Relaxed structures: Immm Nb3B4(001) on F-43m AlSb(110)

8 cells of Nb3B4(001) on 3 of AlSb(110), with [100] along [001]; the film is strained by −0.9% and −1.9% in the plane and +0.7% along its normal. The learned potential PET-MAD placed the film on the substrate, for up to three pairs of terminations. DFT then relaxed up to 6 Å on each side of the interface, with the rest of the substrate held and the rest of the film rigid, and the same atoms of each slab alone.

The interface (33 Al, 64 B, 48 Nb and 33 Sb atoms), relaxed in r2SCAN+rVV10:
178
Lattice="0 6.1652 0 -13.0783 0 0 0 0 50.4" pbc="T T F"
Sb -10.903 1.735 7.012
Sb -6.543 1.735 7.012
Sb -2.184 1.735 7.012
Al -8.726 0.486 7.822
Al -4.366 0.486 7.822
Al -0.007 0.486 7.822
Al -10.896 3.056 9.34
Al -6.537 3.056 9.34
Al -2.177 3.056 9.34
Sb -13.076 4.606 9.479
Sb -8.717 4.606 9.479
Sb -4.357 4.606 9.479
Al -8.72 0.02 11.638
Al -4.36 0.02 11.638
Al -0.001 0.02 11.638
Sb -10.897 1.57 11.593
Sb -6.538 1.57 11.593
Sb -2.178 1.57 11.593
Al -10.899 3.083 13.795
Al -6.539 3.083 13.795
Al -2.18 3.083 13.795
Sb -8.719 4.624 13.795
Sb -4.359 4.624 13.795
Sb 0 4.624 13.795
Al -8.719 0 15.975
Al -4.359 0 15.975
Al 0 0 15.975
Sb -10.899 1.541 15.975
Sb -6.539 1.541 15.975
Sb -2.18 1.541 15.975
Al -10.899 3.083 18.155
Al -6.539 3.083 18.155
Al -2.18 3.083 18.155
Sb -8.719 4.624 18.155
Sb -4.359 4.624 18.155
Sb 0 4.624 18.155
Al -8.719 0 20.334
Al -4.359 0 20.334
Al 0 0 20.334
Sb -10.899 1.541 20.334
Sb -6.539 1.541 20.334
Sb -2.18 1.541 20.334
Al -10.899 3.083 22.514
Al -6.539 3.083 22.514
Al -2.18 3.083 22.514
Sb -8.719 4.624 22.514
Sb -4.359 4.624 22.514
Sb 0 4.624 22.514
Sb -10.878 1.453 24.622
Sb -6.567 1.453 24.622
Al -4.337 0.051 24.663
Al -0.03 0.051 24.663
Sb -2.184 1.628 24.729
Al -8.723 6.051 24.759
Al -11.042 3.065 26.679
Al -6.408 3.066 26.678
Al -2.187 3.278 26.856
Sb -8.726 4.417 26.894
Sb -13.033 4.797 26.9
Sb -4.418 4.799 26.902
Sb -11.672 2.01 29.143
Sb -5.787 2.011 29.143
Sb -2.19 2.058 29.232
Al -11.986 5.159 29.446
Al -5.473 5.159 29.447
Al -8.73 5.181 29.476
Nb -3.826 0.561 31.114
Nb -0.555 0.561 31.114
Nb -3.828 3.577 31.125
Nb -0.553 3.577 31.125
Nb -10.345 0.535 31.165
Nb -7.115 0.536 31.165
Nb -10.355 3.591 31.17
Nb -7.105 3.591 31.17
B -11.99 5.151 31.946
B -5.469 5.151 31.946
B -2.191 5.151 31.93
B -12.021 2.062 32.018
B -8.73 2.064 31.982
B -5.439 2.062 32.018
B -2.191 2.067 32.03
B -8.73 5.145 31.979
B -11.996 0.519 32.861
B -8.73 0.521 32.889
B -5.464 0.519 32.861
B -2.191 0.519 32.863
B -11.996 3.611 32.859
B -8.73 3.607 32.888
B -5.464 3.611 32.859
B -2.191 3.615 32.863
Nb -10.361 2.065 33.811
Nb -7.099 2.065 33.811
Nb -3.824 2.065 33.799
Nb -0.558 2.065 33.799
Nb -10.367 5.148 33.8
Nb -7.093 5.148 33.8
Nb -3.828 5.149 33.778
Nb -0.553 5.149 33.778
B -12.006 0.521 34.711
B -8.73 0.522 34.722
B -5.454 0.521 34.711
B -2.191 0.52 34.708
B -12.006 3.609 34.71
B -8.73 3.608 34.721
B -5.454 3.61 34.71
B -2.191 3.611 34.707
B -12.002 2.066 35.668
B -8.73 2.065 35.676
B -5.458 2.066 35.668
B -2.191 2.066 35.666
B -12.002 5.148 35.67
B -8.73 5.148 35.673
B -5.458 5.148 35.67
B -2.191 5.149 35.662
Nb -10.365 0.524 36.428
Nb -7.095 0.524 36.428
Nb -3.826 0.524 36.428
Nb -0.556 0.524 36.428
Nb -10.365 3.607 36.428
Nb -7.095 3.607 36.428
Nb -3.826 3.607 36.428
Nb -0.556 3.607 36.428
Nb -12 2.066 38.268
Nb -8.73 2.066 38.268
Nb -5.461 2.066 38.268
Nb -2.191 2.066 38.268
Nb -12 5.148 38.268
Nb -8.73 5.148 38.268
Nb -5.461 5.148 38.268
Nb -2.191 5.148 38.268
B -10.366 0.524 39.008
B -7.096 0.524 39.008
B -3.827 0.524 39.008
B -0.557 0.524 39.008
B -10.366 3.606 39.008
B -7.096 3.606 39.008
B -3.827 3.606 39.008
B -0.557 3.606 39.008
B -10.366 2.066 39.961
B -7.096 2.066 39.961
B -3.827 2.066 39.961
B -0.557 2.066 39.961
B -10.366 5.148 39.961
B -7.096 5.148 39.961
B -3.827 5.148 39.961
B -0.557 5.148 39.961
Nb -12 0.524 40.868
Nb -8.73 0.524 40.868
Nb -5.46 0.524 40.868
Nb -2.191 0.524 40.868
Nb -12 3.607 40.868
Nb -8.73 3.607 40.868
Nb -5.46 3.607 40.868
Nb -2.191 3.607 40.868
B -10.365 2.066 41.779
B -7.095 2.066 41.779
B -3.826 2.066 41.779
B -0.556 2.066 41.779
B -10.365 5.148 41.779
B -7.095 5.148 41.779
B -3.826 5.148 41.779
B -0.556 5.148 41.779
B -10.367 0.523 42.718
B -7.097 0.523 42.718
B -3.827 0.523 42.718
B -0.558 0.523 42.718
B -10.367 3.605 42.718
B -7.097 3.605 42.718
B -3.827 3.605 42.718
B -0.558 3.605 42.718
Nb -12 2.065 43.439
Nb -8.73 2.065 43.439
Nb -5.461 2.065 43.439
Nb -2.191 2.065 43.439
Nb -12 5.148 43.439
Nb -8.73 5.148 43.439
Nb -5.461 5.148 43.439
Nb -2.191 5.148 43.439

The strained slab of Immm Nb3B4(001) alone (64 B and 48 Nb atoms), relaxed in r2SCAN+rVV10:
112
Lattice="0 6.1652 0 -13.0783 0 0 0 0 25.6" pbc="T T F"
Nb -10.366 0.524 6.686
Nb -7.096 0.524 6.686
Nb -3.827 0.524 6.686
Nb -0.557 0.524 6.686
Nb -10.366 3.607 6.686
Nb -7.096 3.607 6.686
Nb -3.827 3.607 6.686
Nb -0.557 3.607 6.686
B -12.001 2.066 7.396
B -8.731 2.066 7.395
B -5.462 2.066 7.396
B -2.192 2.066 7.395
B -12.001 5.148 7.396
B -8.731 5.148 7.395
B -5.462 5.148 7.396
B -2.192 5.148 7.396
B -12.001 0.524 8.308
B -8.731 0.524 8.308
B -5.462 0.524 8.308
B -2.192 0.524 8.308
B -12.001 3.607 8.308
B -8.731 3.607 8.308
B -5.462 3.607 8.308
B -2.192 3.607 8.308
Nb -10.366 2.066 9.255
Nb -7.096 2.066 9.255
Nb -3.827 2.066 9.255
Nb -0.557 2.066 9.255
Nb -10.366 5.148 9.255
Nb -7.096 5.148 9.255
Nb -3.827 5.148 9.255
Nb -0.557 5.148 9.255
B -12.001 0.524 10.168
B -8.731 0.524 10.168
B -5.462 0.524 10.168
B -2.192 0.524 10.168
B -12.001 3.607 10.168
B -8.731 3.607 10.168
B -5.462 3.607 10.168
B -2.192 3.607 10.168
B -12.001 2.066 11.117
B -8.731 2.066 11.117
B -5.462 2.066 11.117
B -2.192 2.066 11.117
B -12.001 5.148 11.117
B -8.731 5.148 11.117
B -5.462 5.148 11.117
B -2.192 5.148 11.117
Nb -10.366 0.524 11.88
Nb -7.096 0.524 11.88
Nb -3.827 0.524 11.88
Nb -0.557 0.524 11.88
Nb -10.366 3.607 11.88
Nb -7.096 3.607 11.88
Nb -3.827 3.607 11.88
Nb -0.557 3.607 11.88
Nb -12.001 2.066 13.72
Nb -8.732 2.066 13.72
Nb -5.462 2.066 13.72
Nb -2.193 2.066 13.72
Nb -12.001 5.148 13.72
Nb -8.732 5.148 13.72
Nb -5.462 5.148 13.72
Nb -2.193 5.148 13.72
B -10.367 0.524 14.46
B -7.097 0.524 14.46
B -3.828 0.524 14.46
B -0.558 0.524 14.46
B -10.367 3.606 14.46
B -7.097 3.606 14.46
B -3.828 3.606 14.46
B -0.558 3.606 14.46
B -10.367 2.066 15.413
B -7.098 2.066 15.413
B -3.828 2.066 15.413
B -0.558 2.066 15.413
B -10.367 5.148 15.413
B -7.098 5.148 15.413
B -3.828 5.148 15.413
B -0.558 5.148 15.413
Nb -12.001 0.524 16.319
Nb -8.731 0.524 16.319
Nb -5.462 0.524 16.319
Nb -2.192 0.524 16.319
Nb -12.001 3.607 16.319
Nb -8.731 3.607 16.319
Nb -5.462 3.607 16.319
Nb -2.192 3.607 16.319
B -10.366 2.066 17.231
B -7.097 2.066 17.231
B -3.827 2.066 17.231
B -0.557 2.066 17.231
B -10.366 5.148 17.231
B -7.097 5.148 17.231
B -3.827 5.148 17.231
B -0.557 5.148 17.231
B -10.368 0.523 18.17
B -7.098 0.523 18.17
B -3.829 0.523 18.17
B -0.559 0.523 18.17
B -10.368 3.605 18.17
B -7.098 3.605 18.17
B -3.829 3.605 18.17
B -0.559 3.605 18.17
Nb -12.001 2.065 18.891
Nb -8.732 2.065 18.891
Nb -5.462 2.065 18.891
Nb -2.193 2.065 18.891
Nb -12.001 5.148 18.891
Nb -8.732 5.148 18.891
Nb -5.462 5.148 18.891
Nb -2.193 5.148 18.891
